Relaxed structures from a DFT study of La on Hf's site in a stack of monoclinic HfO2(010) between Mo(110) electrodes with 5.6 more O per nm²

They can include metastable forms and reference structures, such as a clean host or a free molecule. Learned potentials proposed many of the starting structures, and made any amorphous part.

A periodic cell (Hf55LaMo75O124), relaxed in r2SCAN:
255
Lattice="10.59 0 0 -1.6816 10.0883 0 -0.1836 -0.7258 30.254" pbc="T T T"
Mo 4.975 2.486 0.047
Mo 7.856 5.639 0.008
Mo 7.56 0.494 0.099
Mo 7.629 3.087 0.091
Mo -0.211 3.835 0.126
Mo -0.068 6.455 0.064
Mo 8.123 8.344 0.052
Mo 0.199 9.107 0.109
Mo 0.77 0.041 2.149
Mo 6.175 1.385 2.146
Mo 3.748 3.436 2.132
Mo 3.991 6.121 2.12
Mo 4.223 8.787 2.111
Mo 6.986 9.493 2.143
Mo 3.481 0.721 2.167
Mo 8.958 2.091 2.234
Mo 1.022 2.715 2.169
Mo 6.444 4.105 2.239
Mo 9.132 4.776 2.239
Mo 1.295 5.445 2.215
Mo 6.66 6.786 2.206
Mo -1.181 7.42 2.216
Mo 1.525 8.098 2.199
Mo 7.414 0.407 4.375
Mo 10.113 1.068 4.387
Mo 2.252 1.748 4.372
Mo 4.949 2.418 4.362
Mo 7.664 3.098 4.377
Mo -0.2 3.765 4.419
Mo 2.513 4.456 4.375
Mo 5.19 5.104 4.393
Mo 7.925 5.778 4.422
Mo 0.048 6.444 4.426
Mo 2.774 7.141 4.393
Mo 5.479 7.796 4.377
Mo 8.196 8.474 4.415
Mo 0.305 9.134 4.405
Mo 3.027 9.809 4.355
Mo 6.207 1.382 6.501
Mo 1.065 2.768 6.529
Mo 0.778 0.036 6.63
Mo 3.503 0.748 6.573
Mo 8.922 2.065 6.595
Mo 3.731 3.438 6.634
Mo 6.406 4.09 6.552
Mo 9.168 4.775 6.614
Mo 1.275 5.46 6.643
Mo 3.97 6.129 6.643
Mo 6.677 6.775 6.601
Mo 1.532 8.137 6.61
Mo 4.251 8.815 6.601
Mo 6.96 9.443 6.608
Mo -1.195 7.428 6.666
Mo 3.076 9.836 8.635
Mo 10.212 1.29 8.657
Mo 5.031 2.358 8.702
Mo 7.582 2.943 8.682
Mo 7.864 5.631 8.724
Mo 0.271 9.193 8.707
Mo 7.418 0.395 8.818
Mo 2.251 1.724 8.778
Mo -0.202 3.906 8.845
Mo 2.407 4.315 8.807
Mo 5.281 5.108 8.828
Mo 5.46 7.758 8.838
Mo 0.079 6.543 8.93
Mo 2.704 7.221 8.868
Mo 8.012 8.429 8.881
O 9.319 0.085 9.948
O 3.552 5.454 10.042
O 9.418 5.42 10.187
O -0.897 8.139 10.165
O -0.25 2.531 10.502
O 2.389 2.918 10.504
O 6.8 7.837 10.538
O 4.065 7.915 10.488
O 2.132 0.272 10.576
O 6.519 5.245 10.579
O 1.377 7.076 10.616
O 4.999 2.778 10.666
O 7.753 2.928 10.66
O 7.012 0.355 10.893
Hf 8.806 1.407 11.535
Hf 3.646 1.482 11.506
Hf 8.03 6.399 11.54
Hf 2.927 6.436 11.743
Hf 0.958 3.448 11.948
Hf 0.322 8.672 11.854
Hf 6.332 3.601 11.992
Hf 5.471 8.74 11.967
O 2.12 9.686 12.385
O 2.618 4.676 12.606
O 7.218 9.732 12.601
O 7.963 4.769 12.711
O -1.164 7.343 12.818
O -0.4 2.248 13.003
O 2.264 2.199 13.008
O 7.56 2.243 13.115
O 4.892 2.291 13.091
O 6.755 7.274 13.081
O 1.501 7.354 13.145
O 4.132 7.378 13.059
O 0.066 4.772 13.268
O 5.311 4.805 13.344
O -0.559 9.729 13.343
O 6.295 -0.312 13.537
Hf 8.197 8.674 14.032
Hf 3.673 3.687 14.13
Hf 8.974 3.68 14.128
Hf 2.858 8.781 14.145
Hf 1 1.355 14.529
Hf 0.146 6.441 14.517
Hf 6.237 1.434 14.601
Hf 5.459 6.466 14.567
O 9.911 0.309 14.999
O 4.377 0.438 15.124
O 3.685 5.42 15.203
O 9.001 5.433 15.188
O 7.578 2.912 15.53
O 2.41 2.801 15.566
O -0.139 2.911 15.569
O -1.055 7.84 15.622
O 1.566 7.888 15.625
O 6.867 7.861 15.578
O 4.999 2.841 15.716
O 4.191 7.828 15.669
O 1.062 5.435 16.004
O 6.942 0.311 16.121
O 1.816 0.4 16.12
O 6.329 5.43 16.064
Hf 3.61 1.449 16.736
Hf 2.783 6.488 16.7
Hf 8.082 6.482 16.713
La 8.984 1.388 16.781
Hf 1.058 3.715 17.146
Hf 0.202 8.721 17.144
Hf 6.332 3.69 17.161
Hf 5.46 8.677 17.172
O 3.647 -0.318 17.791
O 2.794 4.738 17.793
O 8.125 4.722 17.766
O 7.211 9.513 17.847
O 4.903 2.28 18.214
O 4.059 7.337 18.206
O -1.209 7.358 18.183
O 2.291 2.304 18.269
O -0.256 2.454 18.345
O 6.718 7.183 18.3
O 1.434 7.354 18.285
O 7.489 2.417 18.414
O 0.144 4.832 18.625
O 0.986 -0.301 18.675
O 6.292 -0.332 18.722
O 5.42 4.722 18.677
Hf 3.691 3.69 19.306
Hf 8.988 3.749 19.34
Hf 2.848 8.743 19.314
Hf 8.161 8.685 19.352
Hf 0.987 1.44 19.756
Hf 6.267 1.433 19.776
Hf 0.16 6.493 19.757
Hf 5.428 6.458 19.757
O 4.501 0.383 20.422
O 9.81 0.402 20.385
O 3.665 5.426 20.41
O 8.975 5.475 20.408
O 2.411 2.816 20.802
O 1.574 7.882 20.808
O 6.855 7.874 20.816
O -0.24 2.836 20.924
O 5.05 2.823 20.884
O 7.722 2.842 20.852
O -1.068 7.869 20.911
O 4.21 7.856 20.907
O 1.872 0.394 21.305
O 7.176 0.397 21.29
O 1.044 5.433 21.269
O 6.336 5.431 21.267
Hf 3.624 1.428 21.916
Hf 8.939 1.445 21.91
Hf 2.788 6.484 21.919
Hf 8.074 6.492 21.927
Hf 1.059 3.674 22.346
Hf 6.351 3.686 22.33
Hf 0.22 8.732 22.358
Hf 5.492 8.735 22.351
O 8.937 -0.297 23.028
O 2.804 4.74 23.009
O 8.09 4.751 22.995
O 3.637 -0.293 23.058
O -0.357 2.271 23.419
O 4.917 2.29 23.389
O -1.224 7.357 23.417
O 4.059 7.351 23.447
O 2.279 2.298 23.5
O 7.573 2.301 23.457
O 1.426 7.342 23.454
O 6.71 7.345 23.459
O 0.155 4.731 23.835
O 1.026 -0.311 23.894
O 6.26 -0.305 23.853
O 5.441 4.73 23.854
Hf 3.693 3.689 24.485
Hf 8.991 3.699 24.468
Hf 2.863 8.77 24.538
Hf 8.171 8.766 24.484
Hf 6.262 1.455 24.916
Hf 0.154 6.446 24.913
Hf 5.443 6.457 24.938
Hf 1.015 1.413 24.992
O 3.716 5.369 25.648
O 8.996 5.433 25.588
O 9.942 0.326 25.714
O 4.599 0.368 25.753
O 7.672 2.883 25.915
O 1.592 7.811 25.938
O 6.923 7.877 25.928
O -0.28 2.823 26.01
O 5.069 2.832 26.025
O 2.367 2.887 26.014
O -1.032 7.857 26.112
O 4.243 7.78 26.202
O 7.287 0.35 26.284
O 6.385 5.488 26.438
O 2.082 0.372 26.49
O 1.015 5.422 26.459
Hf 8.872 1.524 27.049
Hf 2.777 6.375 27.128
Hf 8.147 6.505 27.125
Hf 3.676 1.673 27.152
Hf 0.294 8.663 27.424
Hf 5.675 8.765 27.374
Hf 6.41 3.745 27.512
Hf 0.873 3.618 27.581
O 8.075 4.835 28.237
O 7.384 2.193 28.337
O 8.693 -0.088 28.407
O -0.456 2.225 28.508
O 2.161 2.346 28.533
O 4.72 3.063 28.516
O 2.15 4.939 28.544
O 6.794 7.39 28.5
O 1.954 7.803 28.472
O -0.902 7.208 28.679
O 3.935 0.484 28.848
O 4.211 6.071 28.837
O 1.102 -0.275 28.934
O 4.491 8.793 29.038
Mo 9.924 0.384 30.075
Mo 2.133 0.999 30.203
Mo 2.182 3.666 30.234
Mo 5.012 4.468 30.172
Mo 2.478 6.344 30.167
Mo 5.391 7.072 30.175
Mo 2.668 9.004 30.194

A periodic cell (Hf55LaMo75O124), relaxed in HSE06:
255
Lattice="10.59 0 0 -1.6816 10.0883 0 -0.1836 -0.7258 30.254" pbc="T T T"
Mo 7.859 5.651 0.033
Mo 7.589 0.499 0.116
Mo 4.971 2.494 0.079
Mo 7.634 3.087 0.111
Mo -0.063 6.476 0.095
Mo 8.111 8.324 0.075
Mo 0.19 9.124 0.142
Mo -0.18 3.835 0.153
Mo 3.756 3.437 2.139
Mo 4.003 6.117 2.131
Mo 4.223 8.789 2.119
Mo 6.995 9.494 2.145
Mo 0.777 0.042 2.156
Mo 3.486 0.72 2.178
Mo 6.178 1.385 2.152
Mo 8.964 2.088 2.244
Mo 1.02 2.712 2.188
Mo 9.14 4.774 2.24
Mo 1.303 5.45 2.23
Mo 6.661 6.782 2.226
Mo -1.17 7.412 2.222
Mo 1.529 8.095 2.212
Mo 6.459 4.099 2.251
Mo 3.032 9.806 4.35
Mo 7.416 0.406 4.382
Mo 10.108 1.069 4.387
Mo 2.255 1.75 4.38
Mo 4.955 2.418 4.362
Mo 7.669 3.104 4.371
Mo -0.195 3.759 4.42
Mo 2.517 4.461 4.376
Mo 5.193 5.098 4.394
Mo 7.934 5.775 4.42
Mo 0.051 6.441 4.424
Mo 2.784 7.147 4.395
Mo 5.487 7.793 4.374
Mo 8.205 8.474 4.419
Mo 0.308 9.13 4.406
Mo 6.214 1.381 6.487
Mo 1.072 2.762 6.52
Mo 6.414 4.089 6.546
Mo 0.782 0.037 6.632
Mo 3.515 0.748 6.569
Mo 8.926 2.067 6.589
Mo 3.74 3.433 6.629
Mo 9.176 4.777 6.607
Mo 1.29 5.452 6.624
Mo 3.98 6.123 6.634
Mo 6.68 6.772 6.582
Mo -1.188 7.426 6.65
Mo 1.537 8.139 6.602
Mo 4.252 8.822 6.603
Mo 6.964 9.439 6.604
Mo 10.191 1.3 8.637
Mo 3.093 9.834 8.613
Mo 5.047 2.356 8.684
Mo 7.58 2.935 8.671
Mo 7.873 5.63 8.698
Mo 0.277 9.197 8.674
Mo 7.439 0.411 8.793
Mo 2.259 1.732 8.752
Mo -0.201 3.906 8.812
Mo 2.425 4.311 8.774
Mo 5.287 5.115 8.808
Mo 2.701 7.216 8.844
Mo 5.478 7.739 8.822
Mo 0.083 6.558 8.906
Mo 8.005 8.425 8.86
O 9.311 0.074 9.91
O 3.555 5.465 10.003
O 9.422 5.431 10.138
O -0.88 8.139 10.106
O 4.059 7.93 10.435
O 2.14 0.27 10.541
O -0.258 2.53 10.471
O 2.38 2.922 10.478
O 6.525 5.248 10.541
O 6.795 7.84 10.514
O 4.992 2.776 10.639
O 7.742 2.934 10.642
O 1.379 7.072 10.581
O 7.023 0.356 10.86
Hf 8.796 1.411 11.502
Hf 3.631 1.489 11.476
Hf 8.02 6.394 11.514
Hf 2.923 6.438 11.71
Hf 0.32 8.678 11.825
Hf 0.949 3.453 11.918
Hf 5.471 8.75 11.938
Hf 6.324 3.602 11.968
O 2.098 9.697 12.377
O 2.605 4.686 12.583
O 7.204 9.742 12.587
O 7.95 4.773 12.692
O -1.172 7.353 12.784
O 2.253 2.212 12.985
O -0.408 2.257 12.979
O 4.127 7.385 13.026
O 4.882 2.301 13.07
O 7.55 2.253 13.094
O 6.751 7.284 13.058
O 1.495 7.361 13.118
O 0.053 4.771 13.249
O 5.296 4.812 13.318
O -0.578 9.734 13.309
O 6.278 -0.309 13.507
Hf 8.197 8.681 14.01
Hf 3.668 3.693 14.112
Hf 8.97 3.683 14.11
Hf 2.856 8.783 14.124
Hf 0.995 1.356 14.51
Hf 0.145 6.437 14.5
Hf 5.455 6.466 14.549
Hf 6.233 1.432 14.585
O 9.921 0.304 14.998
O 4.391 0.431 15.124
O 3.69 5.42 15.192
O 9.007 5.43 15.177
O 7.578 2.903 15.519
O 2.409 2.796 15.551
O -0.142 2.901 15.556
O -1.054 7.832 15.604
O 1.567 7.88 15.61
O 6.87 7.856 15.565
O 4.997 2.834 15.702
O 4.193 7.822 15.654
O 1.067 5.431 15.987
O 6.335 5.428 16.043
O 6.96 0.307 16.095
O 1.828 0.396 16.094
Hf 3.604 1.447 16.725
Hf 2.78 6.486 16.691
Hf 8.077 6.479 16.702
La 8.978 1.389 16.767
Hf 1.053 3.717 17.138
Hf 0.2 8.725 17.134
Hf 6.33 3.693 17.15
Hf 5.458 8.682 17.164
O 3.628 -0.313 17.796
O 2.779 4.742 17.793
O 8.11 4.726 17.767
O 7.186 9.534 17.866
O 4.896 2.288 18.208
O 4.052 7.346 18.199
O -1.217 7.367 18.177
O 2.283 2.313 18.262
O -0.267 2.452 18.34
O 6.711 7.195 18.291
O 1.425 7.361 18.28
O 7.484 2.421 18.407
O 0.13 4.831 18.616
O 0.967 -0.295 18.658
O 6.271 -0.327 18.706
O 5.407 4.726 18.664
Hf 3.688 3.692 19.304
Hf 8.984 3.748 19.336
Hf 2.844 8.746 19.312
Hf 8.157 8.69 19.35
Hf 0.981 1.437 19.756
Hf 6.263 1.431 19.773
Hf 0.156 6.488 19.756
Hf 5.427 6.455 19.755
O 4.51 0.379 20.432
O 9.823 0.395 20.402
O 3.674 5.423 20.418
O 8.984 5.469 20.417
O 2.409 2.808 20.805
O 1.574 7.872 20.812
O 6.857 7.865 20.819
O -0.24 2.826 20.93
O 5.05 2.814 20.887
O 7.721 2.834 20.855
O 4.212 7.848 20.909
O -1.068 7.859 20.914
O 1.882 0.387 21.3
O 7.185 0.393 21.285
O 1.051 5.428 21.266
O 6.346 5.427 21.262
Hf 3.621 1.424 21.921
Hf 8.936 1.442 21.92
Hf 2.785 6.479 21.925
Hf 8.072 6.487 21.934
Hf 6.351 3.686 22.337
Hf 1.056 3.675 22.356
Hf 0.22 8.732 22.366
Hf 5.491 8.737 22.358
O 8.925 -0.297 23.044
O 2.792 4.739 23.024
O 8.079 4.752 23.014
O 3.627 -0.293 23.073
O -0.363 2.279 23.436
O 4.913 2.294 23.401
O -1.227 7.363 23.433
O 2.273 2.303 23.51
O 7.568 2.306 23.468
O 1.422 7.348 23.468
O 4.055 7.357 23.458
O 6.706 7.351 23.47
O 0.145 4.733 23.845
O 1.016 -0.309 23.903
O 6.249 -0.304 23.862
O 5.429 4.731 23.856
Hf 3.691 3.687 24.497
Hf 8.989 3.699 24.487
Hf 8.169 8.769 24.5
Hf 2.859 8.771 24.553
Hf 6.259 1.45 24.934
Hf 0.152 6.441 24.936
Hf 5.44 6.453 24.95
Hf 1.014 1.407 25.014
O 9.005 5.429 25.615
O 9.947 0.325 25.732
O 3.724 5.363 25.664
O 4.605 0.364 25.776
O 7.671 2.873 25.934
O 6.923 7.874 25.948
O -0.281 2.815 26.044
O 5.066 2.824 26.047
O 2.371 2.869 26.03
O 1.595 7.799 25.961
O -1.027 7.846 26.15
O 4.248 7.768 26.222
O 7.287 0.348 26.308
O 6.394 5.483 26.445
O 2.089 0.359 26.516
O 1.021 5.415 26.483
Hf 8.87 1.518 27.078
Hf 2.781 6.362 27.15
Hf 8.136 6.502 27.146
Hf 3.671 1.672 27.179
Hf 5.671 8.763 27.401
Hf 6.405 3.745 27.541
Hf 0.305 8.653 27.461
Hf 0.865 3.619 27.621
O 8.052 4.846 28.271
O 8.68 -0.09 28.434
O 7.399 2.213 28.365
O 4.724 3.053 28.548
O 6.792 7.395 28.523
O 1.989 7.791 28.494
O -0.45 2.191 28.552
O 2.16 2.35 28.559
O 2.166 4.93 28.567
O -0.891 7.218 28.737
O 3.914 0.491 28.904
O 4.219 6.055 28.888
O 1.122 -0.275 28.969
O 4.506 8.787 29.085
Mo 9.928 0.401 30.082
Mo 2.152 1.007 30.216
Mo 2.163 3.665 30.248
Mo 5.014 4.484 30.2
Mo 2.476 6.351 30.175
Mo 5.406 7.07 30.198
Mo 2.67 8.999 30.217
